Relaxed point defects in AgInSe2 (I-42d)

Each is one defect in a periodic cell, named by the atoms that it adds and removes. Nearby atoms may have rearranged, and its site needn't be the most stable one. Unless it was free, the lattice is the bulk crystal's, which may come from another functional.

One Ag vacancy (Ag15In16Se32), relaxed in r2SCAN+rVV10:
63
Lattice="-12.2356 0 0 0 -12.2356 0 18.3534 18.3534 11.7984" pbc="T T T"
In -9.229 -9.221 0.029
Ag -6.118 -6.118 0
Ag 0 -6.118 0.016
In -3.007 -3.015 0.029
Se -1.485 -1.352 1.289
Se 1.485 1.352 1.289
Se -7.702 -7.657 1.466
Se -1.548 -7.675 1.491
Se -4.533 -4.578 1.466
Se 1.548 -4.56 1.491
Se -7.67 -1.538 1.479
Se -4.566 1.538 1.479
Ag -0.107 -2.938 2.831
Ag 0.107 2.938 2.831
In -3.038 -6.118 2.945
In 3.038 -6.118 2.945
In -3.024 -0.035 2.893
In 3.024 0.035 2.893
Ag -6.111 -3.067 2.957
Ag -6.125 3.067 2.957
Se -1.497 -4.592 4.397
Se 4.584 -4.63 4.43
Se -4.569 -1.494 4.421
Se 1.524 -1.504 4.394
Se -1.524 1.504 4.394
Se 4.569 1.494 4.421
Se -4.584 4.63 4.43
Se 1.497 4.592 4.397
Ag 3.033 -3.058 5.893
In 0 0 5.872
In 6.118 0 5.899
Ag -3.033 3.058 5.893
Ag 3.06 3.084 5.905
In 0 6.118 5.899
In 6.118 6.118 5.926
Ag 9.176 9.151 5.905
Se 1.488 1.534 7.369
Se 7.612 1.549 7.377
Se 4.614 4.594 7.404
Se 10.71 4.621 7.402
Se 1.526 7.615 7.402
Se 7.622 7.642 7.404
Se 4.623 10.687 7.377
Se 10.748 10.702 7.369
Ag 3.051 12.229 8.842
Ag 9.185 12.243 8.842
In 6.153 3.094 8.905
In 12.236 3.08 8.854
In 6.083 9.142 8.905
In 12.236 9.156 8.854
Ag 9.056 6.011 8.967
Ag 3.18 6.225 8.967
Se 13.793 4.57 10.307
Se 10.678 7.666 10.307
Se 7.656 10.684 10.319
Se 13.775 10.651 10.332
Se 4.58 13.787 10.319
Se 10.696 13.82 10.332
Se 7.469 4.633 10.509
Se 4.766 7.603 10.509
Ag 12.236 6.118 11.782
In 15.338 9.124 11.769
In 9.133 15.347 11.769
